Relaxed crystal structures

MgZnBeS3 (R3m), relaxed in r2SCAN+rVV10:
{"group": "R3m", "cell": {"a": 3.731, "c": 27.907}, "sites": [["Mg", "3a", 0, 0, 0], ["Zn", "3a", 0, 0, 0.2155], ["Be", "3a", 0, 0, 0.4441], ["S", "3a", 0, 0, 0.0877], ["S", "3a", 0, 0, 0.2981], ["S", "3a", 0, 0, 0.5191]]}

MgZnBeS3 (Cc), relaxed in r2SCAN+rVV10:
{"group": "Cc", "cell": {"a": 11.249, "b": 6.497, "c": 6.063, "beta": 90.04}, "sites": [["Be", "4a", 0, 0.1578, 0.5], ["Mg", "4a", 0.1645, 0.326, -0.0026], ["Zn", "4a", 0.8407, 0.3312, 0.0027], ["S", "4a", 0.9944, 0.1371, 0.8519], ["S", "4a", 0.1577, 0.3097, 0.3998], ["S", "4a", 0.8525, 0.3282, 0.3858]]}

MgZnBeS3 (Pna21), relaxed in r2SCAN+rVV10:
{"group": "Pna2_1", "cell": {"a": 19.285, "b": 7.542, "c": 6.104}, "sites": [["Be", "4a", 0.0233, 0.1225, 0], ["Mg", "4a", 0.0302, 0.6281, -0.0015], ["Be", "4a", 0.1395, 0.6349, 0.5006], ["Mg", "4a", 0.1366, 0.1272, 0.4971], ["Zn", "4a", 0.1933, 0.3803, 0.0029], ["Zn", "4a", 0.1943, 0.8864, 0.0003], ["S", "4a", 0.0206, 0.1032, 0.3484], ["S", "4a", 0.0329, 0.6441, 0.4002], ["S", "4a", 0.1462, 0.6327, 0.8468], ["S", "4a", 0.129, 0.1344, 0.8965], ["S", "4a", 0.1905, 0.4048, 0.3824], ["S", "4a", 0.1936, 0.8575, 0.3801]]}

MgZnBeS3 (P21), relaxed in r2SCAN+rVV10:
{"group": "P2_1", "cell": {"a": 6.494, "b": 6.063, "c": 6.499, "beta": 120.01}, "sites": [["Be", "2a", 0.0037, 0, 0.8443], ["Mg", "2a", 0.3223, 0.9974, 0.4925], ["Zn", "2a", 0.6745, 0.0028, 0.1636], ["S", "2a", 0.986, 0.8519, 0.1301], ["S", "2a", 0.3124, 0.8859, 0.8476], ["S", "2a", 0.701, 0.8997, 0.5225]]}

MgZnBeS3 (Pmn21), relaxed in r2SCAN+rVV10:
{"group": "Pmn2_1", "cell": {"a": 3.614, "b": 22.062, "c": 5.148}, "sites": [["Zn", "2a", 0.5, 0.0455, 0.2422], ["S", "2a", 0, 0.0457, 0.9647], ["Be", "2a", 0, 0.1255, 0.7453], ["S", "2a", 0.5, 0.1294, 0.5149], ["Be", "2a", 0.5, 0.2034, 0.2483], ["S", "2a", 0, 0.1976, 0.0173], ["Zn", "2a", 0, 0.2795, 0.75], ["S", "2a", 0.5, 0.2855, 0.4507], ["Mg", "2a", 0, 0.3784, 0.3896], ["S", "2a", 0, 0.3769, 0.9065], ["Mg", "2a", 0.5, 0.4557, 0.8958], ["S", "2a", 0.5, 0.4589, 0.3983]]}

ZnBeS2 (Pmn21), relaxed in r2SCAN+rVV10:
{"group": "Pmn2_1", "cell": {"a": 3.601, "b": 7.257, "c": 5.11}, "sites": [["Zn", "2a", 0.5, 0.1367, 0.245], ["S", "2a", 0, 0.141, 0.9659], ["Be", "2a", 0, 0.3849, 0.7472], ["S", "2a", 0.5, 0.3931, 0.5159]]}

MgZnBeS3 (Pmn21), relaxed in r2SCAN+rVV10:
{"group": "Pmn2_1", "cell": {"a": 3.617, "b": 21.928, "c": 5.208}, "sites": [["Be", "2a", 0.5, 0.0378, 0.2381], ["S", "2a", 0, 0.0354, 0.0068], ["Zn", "2a", 0, 0.1191, 0.7318], ["S", "2a", 0.5, 0.1179, 0.4575], ["Zn", "2a", 0.5, 0.2092, 0.2326], ["S", "2a", 0, 0.2099, 0.961], ["Be", "2a", 0, 0.2886, 0.747], ["S", "2a", 0.5, 0.2919, 0.5021], ["Mg", "2a", 0, 0.3803, 0.4008], ["S", "2a", 0, 0.3737, 0.9219], ["Mg", "2a", 0.5, 0.4536, 0.9072], ["S", "2a", 0.5, 0.4606, 0.4105]]}

MgZnBeS3 (Cm), relaxed in r2SCAN+rVV10:
{"group": "Im", "cell": {"a": 142.3, "b": 3.62, "c": 5.152, "beta": 89.92}, "sites": [["Zn", "2a", 0.0075, 0.5, 0.25], ["S", "2a", 0.0066, 0, 0.9503], ["Be", "2a", 0.0193, 0, 0.7472], ["S", "2a", 0.0202, 0.5, 0.5164], ["Be", "2a", 0.0314, 0.5, 0.2437], ["S", "2a", 0.0308, 0, 0.0134], ["Zn", "2a", 0.0438, 0, 0.7401], ["S", "2a", 0.0437, 0.5, 0.4632], ["Zn", "2a", 0.0578, 0.5, 0.2389], ["S", "2a", 0.058, 0, 0.9623], ["Be", "2a", 0.0704, 0, 0.7426], ["S", "2a", 0.0708, 0.5, 0.5117], ["Be", "2a", 0.0821, 0.5, 0.2421], ["S", "2a", 0.0817, 0, 0.0112], ["Zn", "2a", 0.0947, 0, 0.7377], ["S", "2a", 0.0945, 0.5, 0.4611], ["Zn", "2a", 0.1086, 0.5, 0.2372], ["S", "2a", 0.1088, 0, 0.9606], ["Be", "2a", 0.1212, 0, 0.7406], ["S", "2a", 0.1216, 0.5, 0.5096], ["Be", "2a", 0.1328, 0.5, 0.2401], ["S", "2a", 0.1324, 0, 0.0092], ["Zn", "2a", 0.1454, 0, 0.7357], ["S", "2a", 0.1452, 0.5, 0.4591], ["Zn", "2a", 0.1593, 0.5, 0.2352], ["S", "2a", 0.1595, 0, 0.9586], ["Be", "2a", 0.1719, 0, 0.7386], ["S", "2a", 0.1723, 0.5, 0.5076], ["Be", "2a", 0.1836, 0.5, 0.238], ["S", "2a", 0.1832, 0, 0.0071], ["Zn", "2a", 0.1962, 0, 0.7336], ["S", "2a", 0.196, 0.5, 0.457], ["Zn", "2a", 0.2101, 0.5, 0.2331], ["S", "2a", 0.2103, 0, 0.9565], ["Be", "2a", 0.2227, 0, 0.7365], ["S", "2a", 0.2231, 0.5, 0.5055], ["Be", "2a", 0.2344, 0.5, 0.236], ["S", "2a", 0.234, 0, 0.005], ["Zn", "2a", 0.247, 0, 0.7315], ["S", "2a", 0.2468, 0.5, 0.455], ["Zn", "2a", 0.2609, 0.5, 0.231], ["S", "2a", 0.2611, 0, 0.9544], ["Be", "2a", 0.2735, 0, 0.7343], ["S", "2a", 0.2739, 0.5, 0.5034], ["Be", "2a", 0.2852, 0.5, 0.2339], ["S", "2a", 0.2848, 0, 0.0028], ["Zn", "2a", 0.2978, 0, 0.7281], ["S", "2a", 0.2976, 0.5, 0.4526], ["Zn", "2a", 0.3117, 0.5, 0.2283], ["S", "2a", 0.3118, 0, 0.9554], ["Be", "2a", 0.324, 0, 0.7419], ["S", "2a", 0.3245, 0.5, 0.4958], ["Mg", "2a", 0.3381, 0, 0.3945], ["S", "2a", 0.3373, 0, 0.9132], ["Mg", "2a", 0.3498, 0.5, 0.8999], ["S", "2a", 0.3505, 0.5, 0.4021], ["Mg", "2a", 0.3634, 0, 0.4016], ["S", "2a", 0.363, 0, 0.9017], ["Mg", "2a", 0.376, 0.5, 0.9009], ["S", "2a", 0.3762, 0.5, 0.4009], ["Mg", "2a", 0.3892, 0, 0.4003], ["S", "2a", 0.3891, 0, 0.9003], ["Mg", "2a", 0.402, 0.5, 0.8998], ["S", "2a", 0.4021, 0.5, 0.3997], ["Mg", "2a", 0.4151, 0, 0.3993], ["S", "2a", 0.415, 0, 0.8993], ["Mg", "2a", 0.428, 0.5, 0.8989], ["S", "2a", 0.428, 0.5, 0.3989], ["Mg", "2a", 0.4409, 0, 0.3985], ["S", "2a", 0.441, 0, 0.8986], ["Mg", "2a", 0.454, 0.5, 0.8982], ["S", "2a", 0.4539, 0.5, 0.3982], ["Mg", "2a", 0.4668, 0, 0.3978], ["S", "2a", 0.4669, 0, 0.8979], ["Mg", "2a", 0.4801, 0.5, 0.8951], ["S", "2a", 0.4798, 0.5, 0.3974], ["Mg", "2a", 0.4923, 0, 0.3878], ["S", "2a", 0.4924, 0, 0.905]]}

MgZnBeS3 (P21/c), relaxed in r2SCAN+rVV10:
{"group": "P2_1/c", "cell": {"a": 7.271, "b": 17.873, "c": 7.339, "beta": 119.57}, "sites": [["Mg", "2a", 0, 0, 0], ["Mg", "2b", 0.5, 0, 0], ["Mg", "2c", 0, 0, 0.5], ["Mg", "2d", 0.5, 0, 0.5], ["S", "4e", 0.174, 0.0804, 0.3477], ["S", "4e", 0.6609, 0.0901, 0.3252], ["S", "4e", 0.1752, 0.0844, 0.8257], ["S", "4e", 0.6525, 0.0811, 0.8262], ["S", "4e", 0.3325, 0.2425, 0.6336], ["S", "4e", 0.7908, 0.2569, 0.608], ["Be", "4e", 0.3387, 0.1261, 0.6696], ["Zn", "4e", 0.8355, 0.1331, 0.673], ["Zn", "4e", 0.1404, 0.2088, 0.2751], ["Be", "4e", 0.6361, 0.2081, 0.2767]]}

MgZnBeS3 (Cc), relaxed in r2SCAN+rVV10:
{"group": "Cc", "cell": {"a": 6.432, "b": 11.335, "c": 6.372, "beta": 107.55}, "sites": [["Be", "4a", 0, 0.0788, 0], ["Mg", "4a", -0.0017, 0.4131, -0.0023], ["Zn", "4a", -0.0048, 0.7573, -0.0036], ["S", "4a", 0.343, 0.0901, 0.1024], ["S", "4a", 0.395, 0.4287, 0.1451], ["S", "4a", 0.3724, 0.73, 0.114]]}

MgZnBeS3 (Pca21), relaxed in r2SCAN+rVV10:
{"group": "Pca2_1", "cell": {"a": 6.475, "b": 11.3, "c": 6.047}, "sites": [["Mg", "4a", 0.0774, 0.093, 0], ["Zn", "4a", 0.0798, 0.4174, 0.0073], ["Be", "4a", 0.0924, 0.7409, 0.0042], ["S", "4a", 0.0587, 0.1017, 0.4027], ["S", "4a", 0.0762, 0.4076, 0.392], ["S", "4a", 0.1117, 0.7375, 0.3566]]}
